Relaxed surfaces of SbRb3Te3 (P213)

Miller indices refer to the conventional cell with roughly a = 10.4 Å. A slab's termination, or an adsorbate's site, needn't be the most stable one. Unless it was free, the lattice is the bulk crystal's, which may come from another functional.

A (110) slab (24 Rb, 8 Sb and 24 Te atoms), relaxed in r2SCAN+rVV10:
56
Lattice="10.6861 0 0 0 15.1124 0 0 0 30.5532" pbc="T T F"
Te 6.657 2.664 8.045
Rb 3.279 3.6 8.75
Te 10.468 4.5 8.834
Te 5.527 11.989 8.836
Rb 9.741 1.054 9.23
Sb 8.202 11.319 9.182
Rb 4.898 8.489 9.412
Sb 7.839 4.424 9.799
Rb 2.007 12.491 10.071
Rb 0.666 7.479 10.537
Rb 6.071 0.059 10.552
Te 8.125 8.901 10.586
Te 2.491 0.813 10.941
Te 9.166 13.107 11.144
Te 3.857 5.835 11.643
Te 8.029 2.847 12.154
Rb 0.75 3.738 12.313
Te 2.791 9.908 12.406
Rb 6.1 11.355 12.397
Rb 7.259 6.354 13.34
Rb 4.655 2.753 13.369
Rb 9.988 10.317 13.379
Sb 2.299 14.677 13.452
Sb 3.024 7.478 13.762
Te 4.975 14.256 14.139
Te 0.36 6.765 14.202
Rb 8.825 0.053 14.507
Te 1.55 1.667 15.113
Te 6.893 9.667 15.44
Rb 3.482 11.281 16.046
Te 5.703 4.569 16.351
Te 10.318 12.191 16.415
Sb 8.367 3.856 16.791
Sb 7.642 11.77 17.101
Rb 4.645 1.017 17.174
Rb 1.916 4.98 17.214
Rb 9.998 8.581 17.184
Te 8.134 1.426 18.147
Rb 6.093 7.596 18.24
Rb 0.757 15.092 18.157
Te 2.686 8.488 18.4
Te 9.2 5.499 18.91
Te 3.822 13.34 19.409
Te 7.834 10.521 19.613
Te 2.782 2.433 19.967
Rb 6.009 3.856 20.016
Rb 0.728 11.275 20.001
Rb 7.351 13.956 20.482
Sb 2.496 6.91 20.755
Rb 10.241 2.845 21.142
Rb 4.398 10.28 21.323
Sb 2.859 0.015 21.372
Te 5.125 6.835 21.719
Te 0.184 14.457 21.717
Rb 8.622 7.734 21.803
Te 1.314 8.671 22.508

A (100) slab (12 Rb, 4 Sb and 12 Te atoms), relaxed in r2SCAN+rVV10:
28
Lattice="10.6861 0 0 0 10.6861 0 0 0 25.9032" pbc="T T F"
Te 2.667 3.925 7.866
Rb 1.113 0.639 8.027
Rb 9.843 4.808 8.196
Te 10.465 8.146 9.191
Rb 3.488 7.109 9.642
Sb 7.782 8.408 9.971
Te 6.893 5.76 10.108
Te 3.863 0.46 10.294
Sb 2.812 3.065 10.477
Te 0.078 2.621 11.057
Rb 7.059 2.019 11.475
Rb 9.953 6.024 12.218
Rb 0.806 9.965 12.212
Te 7.986 9.196 12.651
Te 2.643 6.834 13.252
Rb 6.149 6.064 13.691
Rb 4.61 10.005 13.685
Rb 1.716 3.324 14.429
Te 5.421 2.722 14.847
Sb 8.155 2.278 15.426
Te 9.206 4.883 15.609
Te 1.55 10.269 15.795
Sb 2.439 7.621 15.932
Rb 8.831 8.92 16.261
Te 5.122 7.883 16.712
Rb 4.5 0.535 17.708
Rb 6.456 4.704 17.876
Te 8.011 1.418 18.038

A (100) slab (24 Rb, 8 Sb and 24 Te atoms), relaxed in r2SCAN+rVV10:
56
Lattice="10.6861 0 0 0 10.6861 0 0 0 36.5893" pbc="T T F"
Te 2.689 3.881 7.908
Rb 1.108 0.621 8.026
Rb 9.867 4.774 8.23
Te 10.45 8.125 9.161
Rb 3.475 7.064 9.669
Sb 7.779 8.375 9.995
Te 6.891 5.729 10.123
Te 3.871 0.365 10.238
Sb 2.871 2.986 10.51
Te 0.138 2.599 11.127
Rb 7.132 1.883 11.219
Rb 9.974 5.993 12.199
Rb 0.808 9.918 12.161
Te 8.019 9.15 12.678
Te 2.626 6.792 13.326
Rb 4.614 9.945 13.639
Rb 6.143 6.095 13.691
Te 5.633 2.628 14.5
Rb 1.815 3.359 14.666
Sb 8.291 2.296 15.347
Te 9.182 4.945 15.567
Te 1.491 10.33 15.658
Sb 2.354 7.679 15.971
Rb 8.809 8.788 16.422
Te 5.014 7.99 16.785
Rb 4.522 0.785 17.524
Rb 6.037 4.625 17.581
Te 8.002 1.479 18.006
Te 2.658 3.864 18.583
Rb 0.694 0.718 19.008
Rb 9.865 4.558 19.065
Te 10.357 8.039 19.804
Rb 3.466 7.241 20.167
Sb 7.697 8.35 20.618
Te 6.834 5.699 20.932
Te 3.839 0.398 21.022
Sb 2.948 3.047 21.243
Rb 7.158 1.984 21.923
Te 0.29 2.715 22.09
Rb 9.957 6.084 22.95
Rb 0.8 9.934 22.898
Te 7.969 9.237 23.263
Te 2.676 6.879 23.911
Rb 6.151 6.111 24.428
Rb 4.631 10.037 24.39
Rb 1.789 3.46 25.37
Te 5.481 2.744 25.462
Sb 8.214 2.358 26.079
Te 9.214 4.978 26.352
Te 1.548 10.3 26.466
Sb 2.436 7.655 26.595
Rb 8.818 8.965 26.92
Te 5.107 7.904 27.429
Rb 4.524 0.569 28.359
Rb 6.451 4.722 28.563
Te 8.032 1.462 28.681

A (111) slab (24 Rb, 8 Sb and 24 Te atoms), relaxed in r2SCAN+rVV10 with the first 21 atoms held:
56
Lattice="15.1124 0 0 7.5562 13.0878 0 0 0 26.8839" pbc="T T F"
Rb 14.104 3.781 11.118
Rb 19.898 10.325 11.118
Rb 11.334 12.07 11.118
Te 12.146 0.734 12.005
Te 2.119 2.202 12.005
Te 8.404 10.152 12.005
Rb 17.772 5.898 12.616
Rb 11.334 7.836 12.616
Rb 16.231 12.442 12.616
Rb 7.556 4.363 12.764
Te 14.301 5.783 14.12
Te 18.067 9.493 14.12
Te 12.97 10.899 14.12
Rb 4.911 1.527 14.152
Rb 11.334 3.49 14.152
Rb 6.423 8.071 14.152
Rb 0 0 14.442
Te 8.38 1.971 15.504
Te 5.073 4.845 15.504
Te 9.216 6.272 15.504
Rb 15.112 8.725 16.003
Te 3.224 0.973 7.963
Te 12.658 2.306 7.963
Rb 12.684 5.955 7.965
Rb 18.726 8.008 7.965
Te 6.786 9.809 7.963
Rb 13.927 12.213 7.965
Rb 7.556 4.363 8.709
Rb 0 0 9.412
Te 15.969 6.356 9.472
Te 12.632 9.168 9.472
Te 16.736 10.652 9.472
Sb 10.769 2.018 9.9
Sb 3.92 2.753 9.9
Sb 7.98 8.317 9.9
Sb 15.112 8.725 10.668
Te 6.379 1.604 10.785
Te 10.534 4.722 10.785
Te 5.756 6.761 10.785
Sb 15.591 4.137 15.935
Sb 10.899 10.605 15.935
Sb 18.847 11.434 15.935
Sb 7.556 4.363 16.695
Te 2.923 0.135 16.905
Te 13.534 2.464 16.905
Te 6.211 10.489 16.905
Rb 12.459 5.952 17.349
Rb 18.841 7.814 17.349
Rb 14.037 12.41 17.349
Rb 10.536 1.289 18.196
Rb 3.405 3.319 18.196
Te 15.959 5.759 18.195
Rb 8.728 8.48 18.196
Te 12.12 9.475 18.195
Te 17.258 10.942 18.195
Rb 0 0 18.865

A (320) slab (48 Rb, 16 Sb and 48 Te atoms), relaxed in r2SCAN+rVV10 with the first 46 atoms held:
112
Lattice="10.6861 0 0 0 38.5293 0 0 0 29.3435" pbc="T T F"
Rb 9.885 7.78 12.227
Te 1.489 37.585 12.174
Te 0.341 4.212 12.378
Te 7.998 15.759 12.502
Te 10.345 32.854 12.548
Rb 9.973 29.144 12.647
Te 3.854 18.699 12.742
Rb 0.801 16.523 12.82
Sb 2.351 12.151 13.101
Sb 7.694 32.306 13.279
Te 9.197 25.758 13.637
Rb 6.144 27.934 13.56
Rb 4.63 15.312 13.733
Te 5.002 11.603 13.832
Te 2.655 28.698 13.878
Te 5.685 1.715 14.002
Sb 8.335 0.83 14.227
Te 6.832 6.872 14.206
Rb 4.542 36.677 14.153
Rb 8.806 12.377 14.287
Te 2.688 22.6 14.363
Rb 6.056 23.908 14.424
Rb 7.224 18.909 14.452
Rb 1.881 1.838 14.891
Rb 0.713 35.368 14.919
Te 8.031 36.676 14.981
Rb 3.463 8.37 15.057
Te 1.489 13.875 15.138
Sb 2.992 19.917 15.117
Rb 9.885 22.599 15.19
Te 0.341 19.031 15.341
Te 10.345 9.143 15.512
Te 7.998 30.578 15.466
Rb 9.973 5.434 15.61
Te 3.854 33.518 15.706
Rb 0.801 31.342 15.783
Sb 2.351 26.97 16.065
Sb 7.694 8.595 16.243
Rb 6.144 4.223 16.524
Te 9.197 2.047 16.601
Rb 4.63 30.131 16.697
Te 2.655 4.988 16.841
Te 5.002 26.422 16.795
Te 5.685 16.534 16.966
Rb 4.542 12.966 17.117
Te 6.832 21.691 17.169
Te 2.667 37.643 7.98
Rb 4.795 6.845 8.063
Te 5.536 10.368 8.112
Sb 8.19 9.6 8.283
Te 6.736 16.198 8.392
Rb 0.687 5.594 8.997
Te 8.086 6.925 9.197
Rb 9.793 14.472 9.348
Rb 2.018 10.693 9.39
Rb 3.423 17.178 9.386
Te 10.547 17.915 9.584
Te 3.773 3.806 9.749
Rb 0.833 1.439 9.811
Sb 2.452 35.885 10.074
Rb 6.135 13.233 10.409
Sb 7.878 17.689 10.42
Te 9.175 10.974 10.532
Rb 4.749 0.321 10.602
Te 2.565 13.886 10.918
Te 5.073 35.337 10.879
Rb 4.792 21.809 11.054
Te 5.573 25.263 11.076
Te 2.716 7.697 11.21
Sb 8.226 24.491 11.311
Te 6.838 30.653 11.29
Rb 8.76 35.701 11.312
Rb 6.067 9.104 11.491
Rb 7.045 4.249 11.726
Rb 0.658 20.566 11.896
Sb 2.994 5.051 12.12
Te 8.064 21.792 12.126
Rb 3.573 32.184 12.078
Rb 2.05 25.568 12.429
Rb 7.393 33.708 16.915
Sb 8.337 15.696 17.223
Te 2.721 37.484 17.218
Rb 8.916 27.092 17.265
Rb 6.001 0.181 17.448
Rb 1.702 16.497 17.618
Rb 0.724 11.642 17.852
Rb 3.417 23.575 18.031
Sb 2.883 34.785 18.032
Te 8.059 13.049 18.134
Te 1.495 28.623 18.053
Te 0.23 34.013 18.267
Rb 10.136 37.466 18.29
Te 7.908 6.861 18.426
Te 10.416 23.939 18.464
Rb 10.092 20.426 18.742
Te 3.832 9.772 18.811
Sb 2.535 3.058 18.924
Rb 0.792 7.513 18.934
Sb 7.795 23.391 19.27
Rb 6.177 19.308 19.533
Te 9.116 16.94 19.594
Te 5.204 2.831 19.76
Rb 8.766 3.569 19.957
Rb 4.45 6.275 19.996
Rb 7.361 10.054 19.954
Te 2.743 13.821 20.146
Rb 6.03 15.153 20.347
Te 1.393 4.549 20.952
Sb 2.847 11.147 21.06
Te 0.193 10.379 21.231
Rb 10.138 13.901 21.28
Te 8.01 21.633 21.363

A (201) slab (36 Rb, 12 Sb and 36 Te atoms), relaxed in r2SCAN+rVV10 with the first 48 atoms held:
84
Lattice="10.6861 0 0 0 23.8949 0 0 0 32.3594" pbc="T T F"
Rb 4.542 20.191 12.237
Te 9.197 0.897 12.428
Te 0.341 10.239 12.466
Te 6.832 13.455 12.733
Rb 3.463 15.178 12.729
Te 10.345 16.075 12.74
Rb 4.63 6.212 12.914
Te 8.031 20.601 12.956
Sb 7.694 15.962 13.647
Rb 0.713 19.435 13.552
Sb 2.351 3.154 13.934
Rb 6.056 23.576 14.029
Te 2.688 22.41 14.624
Rb 9.973 12.904 14.666
Te 5.002 3.041 14.84
Te 1.489 5.661 14.847
Rb 8.806 3.938 14.851
Te 5.685 8.877 15.115
Te 3.854 18.219 15.153
Rb 9.885 22.82 15.343
Sb 8.335 8.22 15.749
Rb 1.881 9.424 15.826
Te 2.655 13.127 15.956
Rb 6.144 12.306 16.06
Rb 0.801 16.368 16.299
Te 7.998 15.547 16.403
Rb 7.224 19.249 16.533
Sb 2.992 20.454 16.61
Rb 4.542 5.854 17.016
Te 9.197 10.455 17.207
Te 0.341 19.797 17.244
Rb 3.463 0.841 17.508
Te 10.345 1.738 17.519
Te 6.832 23.013 17.512
Te 8.031 6.264 17.735
Rb 4.63 15.77 17.693
Rb 0.713 5.098 18.331
Sb 7.694 1.625 18.426
Sb 2.351 12.712 18.713
Rb 6.056 9.239 18.808
Te 2.688 8.073 19.403
Rb 9.973 22.462 19.445
Te 5.002 12.599 19.619
Rb 8.806 13.496 19.63
Te 1.489 15.219 19.626
Te 3.854 3.882 19.932
Te 5.685 18.435 19.894
Rb 9.885 8.483 20.122
Te 6.765 4.494 7.985
Te 10.516 6.619 8.123
Rb 3.473 5.889 8.323
Rb 1.141 9.954 8.621
Sb 7.891 6.734 9.108
Rb 9.842 3.397 9.628
Te 2.619 12.953 9.951
Te 3.983 8.834 10.457
Te 5.505 23.166 10.462
Rb 9.785 13.377 10.59
Sb 8.174 22.575 10.987
Rb 6.156 2.79 11.15
Te 2.594 3.627 11.172
Rb 2.001 0.124 11.462
Rb 0.839 6.869 11.581
Te 8.096 5.947 11.829
Rb 7.286 9.606 11.896
Sb 2.989 11.035 11.905
Sb 8.332 17.639 20.454
Rb 1.943 19.068 20.463
Te 2.753 22.726 20.53
Rb 6.182 21.805 20.778
Rb 7.344 4.655 20.897
Te 7.937 1.152 21.188
Rb 0.813 1.988 21.21
Sb 2.831 6.099 21.373
Rb 4.442 15.297 21.769
Te 0.162 5.507 21.898
Te 9.326 19.839 21.902
Te 7.962 15.72 22.409
Rb 4.498 1.382 22.731
Sb 2.547 21.94 23.251
Rb 6.484 18.72 23.738
Rb 8.816 22.785 24.036
Te 5.173 22.055 24.237
Te 1.422 0.285 24.375

A (302) slab (48 Rb, 16 Sb and 48 Te atoms), relaxed in r2SCAN+rVV10 with the first 66 atoms held:
112
Lattice="10.6861 0 0 0 38.5293 0 0 0 31.8499" pbc="T T F"
Rb 7.224 8.535 12.44
Rb 0.713 32.799 12.468
Sb 2.992 9.721 12.665
Te 5.685 22.129 12.709
Rb 9.973 26.181 12.764
Rb 4.63 4.939 13.159
Te 0.341 8.991 13.213
Sb 8.335 21.398 13.257
Rb 1.881 22.584 13.483
Rb 6.056 36.85 13.455
Sb 2.351 1.778 13.791
Te 6.832 12.149 13.878
Te 3.854 31.395 13.905
Te 2.688 35.619 13.901
Rb 3.463 13.859 14.087
Rb 6.144 25.414 14.072
Te 2.655 26.242 14.071
Te 10.345 14.748 14.21
Rb 4.542 18.894 14.221
Te 5.002 1.553 14.676
Rb 9.885 35.936 14.665
Rb 8.806 2.442 14.799
Te 7.998 28.588 14.815
Rb 0.801 29.416 14.814
Te 1.489 4.152 15.009
Te 8.031 19.211 14.985
Te 9.197 23.436 14.981
Sb 7.694 14.523 15.095
Rb 0.713 17.98 15.431
Rb 7.224 32.246 15.403
Sb 2.992 33.432 15.629
Te 5.685 7.31 15.673
Rb 9.973 11.362 15.727
Rb 4.63 28.65 16.123
Sb 8.335 6.58 16.221
Te 0.341 32.701 16.177
Rb 1.881 7.765 16.447
Rb 6.056 22.031 16.418
Sb 2.351 25.488 16.755
Te 6.832 35.859 16.841
Te 3.854 16.576 16.869
Te 2.688 20.8 16.865
Rb 6.144 10.596 17.036
Te 2.655 11.423 17.035
Rb 3.463 37.569 17.051
Rb 4.542 4.075 17.185
Te 10.345 38.458 17.174
Rb 9.885 21.117 17.629
Te 5.002 25.264 17.64
Te 7.998 13.769 17.778
Rb 0.801 14.597 17.777
Rb 8.806 26.153 17.763
Te 8.031 4.392 17.949
Te 9.197 8.617 17.944
Te 1.489 27.863 17.972
Sb 7.694 38.233 18.059
Rb 0.713 3.161 18.395
Rb 7.224 17.427 18.367
Sb 2.992 18.613 18.593
Te 5.685 31.021 18.637
Rb 9.973 35.072 18.691
Rb 4.63 13.831 19.086
Te 0.341 17.882 19.141
Sb 8.335 30.29 19.185
Rb 6.056 7.212 19.382
Rb 1.881 31.476 19.41
Te 6.738 3.843 8.014
Te 10.478 5.961 8.428
Rb 3.4 5.084 8.475
Rb 1.132 9.184 9.279
Sb 7.846 5.935 9.409
Rb 9.825 2.576 9.497
Te 5.51 36.833 9.858
Sb 8.182 36.203 10.305
Rb 6.13 1.756 10.948
Te 3.944 7.753 10.908
Te 6.88 27.172 10.93
Te 2.656 11.945 11.038
Rb 2.001 37.573 10.953
Te 2.576 2.576 11.103
Rb 4.803 33.584 11.185
Te 10.615 29.417 11.309
Rb 3.565 28.594 11.433
Rb 9.843 12.289 11.757
Rb 0.812 5.744 11.899
Te 9.171 38.312 11.894
Te 8.067 4.84 12.015
Sb 7.922 29.433 12.108
Te 8.093 34.072 12.125
Te 2.75 5.939 19.725
Sb 2.579 10.579 19.742
Te 2.724 35.171 19.835
Te 3.828 1.699 19.956
Rb 6.155 34.267 19.951
Rb 4.5 27.722 20.093
Rb 8.908 11.417 20.417
Te 5.272 10.594 20.541
Rb 10.146 6.427 20.665
Te 7.919 37.436 20.746
Te 7.999 28.066 20.812
Rb 7.344 2.438 20.897
Te 1.537 12.84 20.92
Te 9.287 32.258 20.941
Rb 0.787 38.255 20.902
Sb 2.839 3.808 21.545
Te 0.167 3.179 21.992
Sb 2.503 34.077 22.44
Rb 4.482 37.436 22.353
Rb 6.475 30.828 22.571
Te 5.135 34.05 23.422
Rb 8.743 34.927 23.375
Te 1.395 36.168 23.835

A (301) slab (48 Rb, 16 Sb and 48 Te atoms), relaxed in r2SCAN+rVV10 with the first 66 atoms held:
112
Lattice="10.6861 0 0 0 33.7924 0 0 0 33.3388" pbc="T T F"
Sb 7.694 17.302 12.242
Te 2.688 23.823 12.298
Rb 4.63 7.547 12.896
Rb 9.885 24.331 12.952
Te 9.197 2.216 13.166
Te 3.854 19.749 13.414
Rb 4.542 31.427 13.628
Rb 9.973 14.419 13.684
Sb 2.351 4.663 14.338
Te 8.031 31.934 14.282
Sb 2.992 22.168 14.541
Rb 7.224 20.965 14.635
Te 5.685 10.496 14.698
Te 10.345 27.424 14.708
Rb 0.801 18.079 14.811
Rb 3.463 26.534 14.824
Rb 6.056 1.239 14.923
Te 1.489 7.274 14.888
Te 2.655 14.822 14.93
Te 7.998 17.281 15.03
Rb 0.713 30.864 15.037
Rb 8.806 5.569 15.136
Rb 6.144 14.024 15.149
Te 6.832 24.829 15.072
Te 5.002 4.679 15.251
Rb 1.881 11.138 15.324
Te 0.341 21.607 15.262
Sb 8.335 9.935 15.419
Sb 7.694 27.44 15.622
Te 2.688 0.169 15.678
Rb 9.885 0.676 16.331
Rb 4.63 17.684 16.275
Te 9.197 12.354 16.546
Te 3.854 29.887 16.793
Rb 4.542 7.772 17.007
Rb 9.973 24.556 17.063
Te 8.031 8.279 17.661
Sb 2.351 14.801 17.717
Sb 2.992 32.306 17.92
Rb 7.224 31.102 18.015
Te 10.345 3.769 18.088
Te 5.685 20.633 18.077
Rb 3.463 2.879 18.203
Rb 0.801 28.217 18.19
Rb 6.056 11.377 18.302
Te 1.489 17.412 18.267
Te 2.655 24.96 18.309
Rb 0.713 7.209 18.416
Te 7.998 27.419 18.409
Te 6.832 1.174 18.451
Rb 8.806 15.707 18.515
Rb 6.144 24.162 18.528
Te 5.002 14.817 18.63
Te 0.341 31.745 18.641
Rb 1.881 21.276 18.704
Sb 8.335 20.073 18.798
Sb 7.694 3.785 19.001
Te 2.688 10.306 19.057
Rb 9.885 10.814 19.711
Rb 4.63 27.822 19.655
Te 9.197 22.491 19.925
Te 3.854 6.232 20.173
Rb 9.973 0.902 20.443
Rb 4.542 17.91 20.387
Te 8.031 18.417 21.041
Sb 2.351 24.938 21.096
Rb 1.06 10.675 8.047
Te 10.496 7.274 8.1
Te 6.74 5.151 8.258
Rb 3.447 6.597 8.403
Te 2.635 13.822 8.942
Sb 7.869 7.529 9.047
Rb 9.811 14.501 9.486
Rb 9.822 4.312 10.05
Te 3.86 9.807 10.115
Sb 2.828 12.205 11.165
Rb 7.176 10.801 11.343
Te 5.504 0.329 11.45
Te 10.368 17.404 11.387
Rb 1.169 20.717 11.385
Te 2.572 4.766 11.539
Rb 0.78 8.083 11.496
Rb 6.14 3.915 11.632
Te 0.116 11.581 11.633
Te 6.862 14.716 11.619
Rb 3.493 16.263 11.577
Te 8.064 7.146 11.854
Sb 8.174 33.611 12.054
Rb 2.003 1.327 12.318
Rb 7.346 7.121 21.021
Sb 2.831 8.63 21.285
Te 2.721 1.302 21.485
Rb 0.796 4.533 21.707
Te 1.519 27.525 21.719
Te 5.459 30.66 21.706
Rb 6.123 0.365 21.842
Te 7.915 3.682 21.8
Rb 8.836 25.978 21.762
Te 0.161 8.119 21.889
Rb 6.512 21.524 21.954
Te 5.025 24.836 21.952
Rb 1.833 31.44 21.996
Sb 8.171 30.035 22.174
Te 9.203 32.434 23.223
Rb 4.479 4.136 23.289
Rb 4.468 27.74 23.852
Sb 2.525 0.919 24.292
Te 7.978 28.419 24.397
Rb 8.79 1.851 24.935
Te 1.397 3.297 25.08
Te 5.153 1.174 25.239
Rb 6.403 31.566 25.292

A (111) slab (24 Rb, 8 Sb and 24 Te atoms), relaxed in r2SCAN+rVV10 with the first 21 atoms held:
56
Lattice="15.1124 0 0 7.5562 13.0878 0 0 0 28.0905" pbc="T T F"
Sb 0 0 11.899
Te 13.818 6.089 12.015
Te 18.043 8.922 12.015
Te 13.477 11.165 12.015
Rb 4.786 1.599 12.474
Rb 11.334 3.345 12.474
Rb 6.548 8.143 12.474
Te 8.404 1.427 13.361
Te 4.59 5.096 13.361
Te 9.675 6.565 13.361
Rb 16.231 3.717 13.971
Rb 10.216 10.261 13.971
Rb 18.891 12.198 13.971
Rb 15.112 8.725 14.12
Te 2.954 0.768 15.475
Te 12.97 2.174 15.475
Rb 12.468 5.89 15.507
Rb 18.891 7.852 15.507
Te 6.744 10.145 15.475
Rb 13.979 12.433 15.507
Rb 7.556 4.363 15.798
Rb 0 0 8.071
Te 6.872 1.189 9.228
Te 10.647 5.357 9.228
Te 5.15 6.542 9.228
Rb 13.846 3.804 9.401
Rb 20.007 10.089 9.401
Rb 11.484 12.282 9.401
Rb 15.112 8.725 9.981
Te 12.666 0.456 10.59
Te 1.618 1.891 10.59
Te 8.385 10.741 10.59
Rb 7.556 4.363 10.888
Sb 18.36 6.227 11.174
Sb 11.325 7.162 11.174
Sb 15.652 12.786 11.174
Te 15.897 6.311 16.996
Te 12.629 9.253 16.996
Te 16.811 10.612 16.996
Sb 10.881 1.811 17.27
Sb 3.684 2.759 17.27
Sb 8.103 8.518 17.27
Rb 0 0 17.41
Te 6.158 1.905 18.154
Te 10.384 4.38 18.154
Te 6.127 6.803 18.154
Sb 15.112 8.725 18.154
Rb 13.949 3.705 18.816
Rb 20.041 10.227 18.816
Rb 11.347 12.243 18.816
Te 12.145 0.69 19.5
Te 2.081 2.225 19.5
Te 8.443 10.173 19.5
Rb 8.676 0.084 19.649
Rb 3.291 5.532 19.649
Rb 10.702 7.471 19.649

A (221) slab (36 Rb, 12 Sb and 36 Te atoms), relaxed in r2SCAN+rVV10 with the first 35 atoms held:
84
Lattice="15.1124 0 0 7.5562 22.6687 0 0 0 28.3172" pbc="T T F"
Rb 3.778 2.267 11.867
Te 18.067 13.198 11.895
Rb 7.556 7.892 11.987
Te 12.146 4.194 12.244
Sb 15.112 21.561 12.224
Rb 12.342 0.587 12.343
Rb 6.423 11.838 12.313
Te 14.301 9.628 12.905
Te 21.033 19.742 12.86
Sb 18.891 15.566 13.15
Te 0.848 0.663 13.243
Rb 8.675 3.032 13.207
Sb 10.881 14.81 13.364
Te 10.487 17.584 13.47
Rb 11.334 7.43 13.56
Rb 15.112 12.971 13.916
Rb 4.911 5.541 14.094
Te 9.216 10.475 14.103
Rb 14.104 16.959 14.124
Te 6.262 14.858 14.242
Te 5.073 9.102 14.492
Rb 11.334 21.269 14.461
Rb 15.112 4.151 14.789
Rb 17.772 19.404 14.988
Te 5.414 1.957 15.074
Sb 15.566 8.513 15.145
Te 8.38 6.336 15.274
Rb 18.891 12.342 15.429
Te 17.231 15.682 15.407
Te 10.51 0.604 15.457
Rb 7.556 17.967 15.549
Sb 7.556 8.967 15.786
Te 12.146 14.269 15.806
Rb 12.342 10.662 15.905
Rb 21.535 21.913 15.875
Te 11.676 4.077 8.027
Rb 7.751 3.204 8.26
Te 3.349 3.261 8.306
Rb 14.792 21.026 8.453
Te 22.128 21.829 9.311
Sb 3.828 5.563 9.667
Rb 15.063 2.7 9.853
Rb 13.897 6.545 10.001
Te 10.564 7.834 10.043
Rb 18.989 20.257 9.983
Sb 10.377 4.994 10.228
Te 9.117 0.467 10.47
Rb 12.514 18.044 10.605
Te 6.249 4.88 10.925
Te 12.583 21.596 11.044
Rb 11.549 11.07 11.151
Te 12.837 14.503 11.449
Te 15.937 18.976 11.445
Rb 7.538 16.956 11.508
Sb 8.154 21.038 11.67
Te 1.917 5.571 11.78
Rb 17.654 9.122 11.788
Rb 8.697 13.522 16.421
Te 14.194 19.623 16.408
Te 13.592 7.202 16.464
Sb 11.217 2.977 16.682
Te 15.918 10.807 16.813
Sb 3.293 2.08 16.868
Te 2.853 4.825 17.05
Rb 11.317 17.416 17.408
Rb 7.533 0.255 17.518
Rb 3.055 8.148 17.699
Te 13.706 2.459 17.766
Te 9.307 20.412 17.763
Rb 6.379 4.228 17.853
Rb 15 14.251 18.025
Te 20.197 19.455 18.015
Rb 10.807 6.203 18.25
Rb 19.447 16.158 18.331
Sb 15.742 18.495 18.517
Te 7.977 16.222 18.694
Te 9.579 3.027 18.959
Te 4.525 1.509 19.299
Sb 7.493 18.914 19.302
Rb 18.897 22.602 19.267
Rb 1.073 0.819 19.634
Rb 12.541 20.471 19.792
Te 13.871 16.97 19.9
Te 16.071 20.619 20.216
